Relaxed point defects in OCa (P63/mmc)

Each is one defect in a periodic cell, named by the atoms that it adds and removes. Nearby atoms may have rearranged, and its site needn't be the most stable one. Unless it was free, the lattice is the bulk crystal's, which may come from another functional.

Ca in place of one O atom (Ca37O35, charge -2), loosely relaxed in r2SCAN:
72
Lattice="10.0564 0 0 5.0282 8.7091 0 0 0 11.3761" pbc="T T T"
O 5.036 2.902 0.021
O 10.064 5.807 0.008
O 8.363 3.018 0.087
O 11.752 3.004 0.089
O 6.789 5.735 0.084
O 13.333 5.727 0.092
O 8.48 8.676 0.085
O 11.628 8.667 0.098
Ca 1.715 0.991 1.385
Ca 5.024 0.973 1.423
Ca 8.333 0.992 1.39
Ca 3.357 3.857 1.422
Ca 6.699 3.865 1.42
Ca 5.032 6.714 1.4
Ca 10.059 3.9 1.457
Ca 8.413 6.758 1.452
Ca 11.705 6.751 1.469
O 3.371 1.94 2.88
O 6.693 1.946 2.878
O 10.058 1.942 2.854
O 5.032 4.823 2.88
O 8.396 4.848 2.9
O 11.726 4.845 2.903
O 6.71 7.735 2.855
O 10.06 7.726 2.902
O 13.406 7.734 2.861
Ca 1.687 0.974 4.28
Ca 5.029 0.962 4.308
Ca 8.378 0.969 4.282
Ca 3.351 3.874 4.308
Ca 6.714 3.875 4.306
Ca 10.062 3.875 4.314
Ca 5.029 6.772 4.291
Ca 8.385 6.775 4.311
Ca 11.733 6.775 4.326
O 0.007 0.003 5.655
O 6.691 -0.001 5.674
O 1.688 2.921 5.671
O 5.038 2.908 5.675
O 8.377 2.918 5.67
O 3.344 5.79 5.682
O 6.719 5.793 5.674
O 10.058 5.805 5.698
O 8.404 8.708 5.67
Ca 10.062 1.973 7.043
Ca 6.745 7.722 7.047
Ca 3.368 1.94 7.082
Ca 6.701 1.942 7.08
Ca 5.035 4.827 7.084
Ca 8.379 4.835 7.083
Ca 11.741 4.834 7.09
Ca 10.06 7.745 7.088
Ca 13.38 7.724 7.055
O 1.73 0.995 8.353
O 8.345 1.002 8.353
O 5.043 6.724 8.365
O 5.031 0.952 8.548
O 6.705 3.867 8.549
O 10.059 3.942 8.494
O 8.449 6.736 8.493
O 11.688 6.746 8.498
O 3.342 3.874 8.55
Ca 0.007 0.007 9.406
Ca 3.285 1.895 10.018
Ca 6.752 1.906 10.007
Ca 8.378 4.835 10.002
Ca 11.743 4.827 9.998
Ca 5.028 4.889 10.009
Ca 10.052 7.754 9.996
Ca 10.028 2.28 10.103
Ca 6.99 7.544 10.096
Ca 13.117 7.572 10.145

Ca in place of one O atom (Ca37O35, charge -4), loosely relaxed in r2SCAN:
72
Lattice="10.0564 0 0 5.0282 8.7091 0 0 0 11.3761" pbc="T T T"
O 3.469 0.001 0.005
O 5.029 2.899 0.013
O 1.741 3.001 0.004
O 8.315 3.019 0
Ca 5.041 0.969 1.389
Ca 10.065 3.806 1.367
Ca 3.364 3.873 1.39
Ca 6.706 3.869 1.388
Ca 8.329 6.806 1.37
Ca 11.791 6.8 1.367
Ca 1.795 1.03 1.476
Ca 8.289 1.02 1.459
Ca 5.031 6.66 1.459
O 3.395 1.957 2.913
O 6.685 1.952 2.914
O 5.033 4.808 2.916
O 8.385 4.838 2.859
O 11.741 4.838 2.861
O 10.063 7.746 2.861
O 10.07 2.003 3.01
O 6.773 7.717 3.015
O 13.35 7.702 3.025
Ca 1.673 0.966 4.32
Ca 5.032 0.967 4.29
Ca 8.392 0.963 4.309
Ca 3.352 3.876 4.292
Ca 6.711 3.877 4.29
Ca 10.06 3.887 4.294
Ca 5.03 6.782 4.31
Ca 8.398 6.766 4.298
Ca 11.716 6.766 4.297
O 6.683 0 5.685
O 1.689 2.922 5.685
O 5.033 2.903 5.668
O 8.369 2.922 5.685
O 3.342 5.785 5.689
O 6.719 5.786 5.689
O 10.058 5.802 5.704
O 5.031 8.707 5.687
O 8.407 8.708 5.687
Ca 3.372 1.943 7.076
Ca 6.691 1.94 7.076
Ca 10.058 1.925 7.064
Ca 5.029 4.819 7.078
Ca 8.378 4.833 7.083
Ca 11.737 4.83 7.083
Ca 6.699 7.745 7.065
Ca 10.057 7.74 7.081
Ca 13.415 7.743 7.054
O 1.738 1.006 8.348
O 8.317 0.991 8.359
O 5.021 6.704 8.364
O 5.027 0.96 8.51
O 3.35 3.869 8.513
O 6.706 3.867 8.512
O 10.055 3.897 8.458
O 11.694 6.749 8.459
O 8.406 6.756 8.459
Ca 10.06 2.044 9.914
Ca 6.803 7.683 9.915
Ca 13.295 7.672 9.894
Ca 3.301 1.902 10.004
Ca 6.761 1.898 10.005
Ca 8.384 4.837 9.983
Ca 11.725 4.832 9.981
Ca 5.029 4.895 10.005
Ca 10.051 7.737 9.984
O 3.295 5.704 11.367
O 6.775 5.687 11.373
O 10.061 5.806 11.361
Ca 5.032 8.705 11.374
O 11.623 8.704 11.369

Ca in place of one O atom (Ca37O35, charge +3, atomic moments summing to 0.3 μB), loosely relaxed in r2SCAN:
72
Lattice="10.0564 0 0 5.0282 8.7091 0 0 0 11.3761" pbc="T T T"
O 5.029 2.897 0.017
O 10.057 0.083 0.328
Ca 1.962 1.039 1.196
Ca 8.094 1.038 1.198
Ca 10.056 3.952 1.339
Ca 5.027 6.596 1.298
Ca 5.028 0.96 1.391
Ca 3.35 3.886 1.391
Ca 6.706 3.886 1.39
Ca 8.401 6.758 1.384
Ca 11.711 6.757 1.384
Ca 10.057 0.25 2.848
O 3.339 1.93 2.844
O 6.713 1.932 2.844
O 5.027 4.832 2.844
O 8.404 4.82 2.844
O 11.708 4.818 2.844
O 6.744 7.755 2.843
O 10.056 7.75 2.844
O 13.372 7.753 2.843
Ca 5.028 0.959 4.298
Ca 3.35 3.886 4.298
Ca 6.706 3.886 4.298
Ca 10.056 3.952 4.349
Ca 8.401 6.758 4.304
Ca 11.711 6.757 4.305
Ca 5.027 6.594 4.39
Ca 1.964 1.04 4.492
Ca 8.092 1.039 4.492
O 10.059 0.085 5.356
O 1.698 2.924 5.703
O 5.029 2.897 5.671
O 8.36 2.924 5.701
O 6.708 5.809 5.7
O 10.057 5.804 5.693
O 13.404 5.808 5.7
O 8.433 8.693 5.737
O 11.68 8.69 5.735
Ca 3.386 1.959 7.131
Ca 6.67 1.959 7.13
Ca 10.057 1.953 7.085
Ca 5.028 4.827 7.108
Ca 8.374 4.841 7.106
Ca 11.738 4.842 7.107
Ca 6.717 7.734 7.102
Ca 10.056 7.726 7.117
Ca 13.396 7.733 7.103
O 1.66 0.959 8.532
O 5.03 0.982 8.533
O 8.396 0.96 8.532
O 3.368 3.875 8.532
O 6.69 3.874 8.532
O 10.056 3.857 8.532
O 5.03 6.807 8.532
O 8.344 6.782 8.533
O 11.77 6.784 8.532
Ca 3.386 1.959 9.934
Ca 6.67 1.959 9.935
Ca 10.056 7.726 9.947
Ca 10.056 1.953 9.979
Ca 5.028 4.827 9.957
Ca 8.374 4.841 9.958
Ca 11.739 4.842 9.957
Ca 6.716 7.734 9.962
Ca 13.397 7.733 9.961
O 8.434 8.693 11.328
O 11.681 8.691 11.329
O 1.697 2.924 11.362
O 8.361 2.923 11.364
O 6.708 5.809 11.365
O 10.057 5.804 11.372
O 13.404 5.808 11.364

Ca in place of one O atom (Ca37O35, charge -1, atomic moments summing to 0.5 μB), loosely relaxed in r2SCAN:
72
Lattice="10.0564 0 0 5.0282 8.7091 0 0 0 11.3761" pbc="T T T"
O 5.036 2.908 0.018
O 10.061 5.81 0.002
O 8.369 3.005 0.069
O 11.755 3.001 0.081
O 6.792 5.739 0.072
O 13.333 5.733 0.077
O 8.474 8.684 0.084
O 11.644 8.679 0.081
Ca 1.723 0.995 1.407
Ca 5.032 0.979 1.426
Ca 8.345 0.996 1.399
Ca 3.361 3.866 1.425
Ca 6.706 3.867 1.424
Ca 5.035 6.722 1.4
Ca 10.06 3.905 1.463
Ca 8.418 6.754 1.468
Ca 11.707 6.759 1.472
O 3.368 1.941 2.874
O 6.699 1.943 2.872
O 10.057 1.943 2.851
O 5.033 4.832 2.871
O 8.394 4.848 2.898
O 11.725 4.848 2.897
O 6.711 7.737 2.854
O 10.059 7.731 2.897
O 13.408 7.739 2.857
Ca 1.679 0.97 4.287
Ca 5.03 0.961 4.307
Ca 8.38 0.97 4.283
Ca 3.35 3.871 4.305
Ca 6.711 3.874 4.305
Ca 10.057 3.873 4.318
Ca 5.03 6.772 4.287
Ca 8.385 6.773 4.319
Ca 11.729 6.771 4.318
O 0.002 0 5.67
O 1.686 2.915 5.676
O 5.029 2.905 5.679
O 8.375 2.914 5.679
O 3.341 5.789 5.68
O 6.717 5.793 5.682
O 10.059 5.805 5.704
O 8.398 8.708 5.678
O 11.718 8.707 5.677
Ca 10.058 1.974 7.036
Ca 6.75 7.714 7.034
Ca 13.361 7.709 7.03
Ca 3.367 1.94 7.083
Ca 6.693 1.938 7.078
Ca 5.031 4.82 7.079
Ca 8.378 4.832 7.08
Ca 11.739 4.83 7.087
Ca 10.056 7.746 7.09
O 1.727 0.991 8.378
O 8.334 0.981 8.373
O 5.029 6.732 8.365
O 10.054 3.918 8.504
O 8.424 6.736 8.507
O 11.681 6.736 8.505
O 5.029 0.951 8.551
O 3.346 3.873 8.553
O 6.718 3.873 8.552
Ca 5.03 8.708 9.355
Ca 3.322 1.913 10.011
Ca 6.737 1.915 10.003
Ca 8.377 4.834 9.997
Ca 11.744 4.83 9.996
Ca 5.029 4.887 10.006
Ca 10.056 7.754 9.995
Ca 10.063 2.295 10.115
Ca 7.014 7.557 10.134
Ca 13.1 7.557 10.132

Ca in place of one O atom (Ca37O35, charge -3, atomic moments summing to 0.5 μB), loosely relaxed in r2SCAN:
72
Lattice="10.0564 0 0 5.0282 8.7091 0 0 0 11.3761" pbc="T T T"
O 3.458 0.002 0.003
O 5.032 2.901 0.011
O 1.736 2.992 0.002
O 8.32 3.01 -0.001
Ca 5.038 0.967 1.389
Ca 8.304 1.01 1.448
Ca 10.061 3.814 1.367
Ca 3.36 3.874 1.388
Ca 6.707 3.868 1.387
Ca 5.031 6.68 1.449
Ca 8.337 6.8 1.368
Ca 11.776 6.794 1.367
Ca 1.775 1.021 1.462
O 6.691 1.946 2.89
O 3.383 1.95 2.889
O 5.033 4.816 2.892
O 8.384 4.837 2.863
O 11.741 4.837 2.862
O 10.061 7.746 2.862
O 10.065 1.977 2.979
O 6.749 7.724 2.979
O 13.371 7.717 2.976
Ca 1.676 0.966 4.316
Ca 5.031 0.969 4.289
Ca 8.387 0.964 4.305
Ca 3.355 3.873 4.289
Ca 6.708 3.872 4.288
Ca 10.06 3.884 4.29
Ca 5.031 6.779 4.305
Ca 8.395 6.768 4.291
Ca 11.723 6.768 4.289
O 1.69 2.918 5.687
O 5.032 2.902 5.672
O 8.373 2.918 5.686
O 3.344 5.789 5.685
O 6.717 5.789 5.687
O 10.059 5.804 5.701
O 5.031 8.707 5.686
O 8.404 8.707 5.687
O 11.714 8.708 5.686
Ca 3.367 1.939 7.084
Ca 6.694 1.938 7.082
Ca 10.06 1.928 7.068
Ca 5.029 4.823 7.083
Ca 8.382 4.835 7.085
Ca 11.734 4.834 7.084
Ca 6.703 7.742 7.068
Ca 10.058 7.738 7.084
Ca 13.414 7.741 7.058
O 1.719 0.989 8.398
O 8.342 0.982 8.393
O 5.024 6.729 8.395
O 5.029 0.96 8.511
O 3.35 3.87 8.511
O 6.706 3.869 8.51
O 10.057 3.89 8.481
O 8.399 6.76 8.483
O 11.707 6.756 8.484
Ca 10.059 2.026 9.924
Ca 6.787 7.694 9.924
Ca 13.315 7.685 9.91
Ca 3.315 1.912 10.006
Ca 6.754 1.906 10.005
Ca 8.383 4.837 9.986
Ca 11.729 4.833 9.984
Ca 5.03 4.891 10.007
Ca 10.052 7.739 9.984
O 3.298 5.714 11.37
O 6.771 5.695 11.374
O 10.059 5.804 11.362
Ca 5.033 8.706 11.373
O 11.631 8.704 11.37
